Crystal record: K2ThBr6 (P-31m)

K2ThBr6 was derived from K2ThI6 (P-31m; itself a constructed crystal) by replacing I by Br.

We optimised the atoms and lattice with plane-wave r2SCAN+D3(BJ) in our DFT code, keeping the symmetry. For comparison we relaxed it with the hybrid HSE06+D3(BJ) (our DFT code), rVV10 (our DFT code) and the machine-learned potential PET-OMat-S+D3(BJ).

Computing times, on virtual CPUs of a shared AMD EPYC server
Method | k-points | One run
r2SCAN+D3(BJ) (our DFT code) | 3×3×4 | 30 s on 1 CPU
rVV10 (our DFT code) | 3×3×4 | 25 s on 1 CPU
LAK (VASP) | 3×3×4 | not given
MS-B86bl (VASP) | 3×3×4 | not given
RS-DDH (VASP) | 2×2×2 | not given
HSE06+D3(BJ) (our DFT code) | 2×2×3 | 42 s on 1 CPU
PET-OMat-S+D3(BJ) | n/a | under 1 s on 1 CPU
One run is the wall time to compute the 9-atom cell from scratch, at fixed geometry with those k-points, plus any analysis of its bands, orbitals and charges, which differs between methods. One run of RS-DDH (VASP) leaves out the run for its permittivity. Semilocal runs correct the energies, forces and stresses of HSE06+D3(BJ) (our DFT code) for a coarse k-mesh, and a single run's time leaves them out.

Spin-orbit coupling is left out of the properties listed below, though the crystal holds Th. The formation energy's elemental references include the Br2 molecule. HSE06+D3(BJ) (our DFT code): In tests on layered crystals, this functional made a layer's own lattice about 1% too small, and put the layers about 3% too close. The HSE06+D3(BJ) k-mesh is coarse, which can put its gap about 0.05 eV off.

Trigonal, P-31m (No. 162), with a = 8.045 Å, c = 6.391 Å
K 2c (1/3, 2/3, 0)
Br 6k (0, 0.2938, 0.250)
Th 1a (0, 0, 0)

K has 6 Br at 3.27 Å; Th has 6 Br at 2.85 Å.

At 0 K, r2SCAN+D3(BJ) finds a vibration that is very soft or unstable.

Property | r2SCAN+D3(BJ) | HSE06+D3(BJ) | rVV10 | PET-OMat-S+D3(BJ)
Band gap (eV) | 4.50 | 5.53 | 3.79 | n/a
Formation energy (eV/atom) | −2.177 | n/a | −2.024 | −2.027
Volume per atom (Å³) | 39.80 | 37.70 | 38.87 | 39.39
Bulk modulus (GPa) | n/a | 11 | 10 | 9
Harmonic-mean electron mass (m_e) | n/a | 1.552 | n/a | n/a
Shear modulus (GPa) | n/a | 4 | 4 | 4

In r2SCAN+D3(BJ) the valence edge is mainly Br p; the conduction edge is mainly Th f. The hybrid RS-DDH in the program VASP disagrees on the band gap, giving 7.21 eV.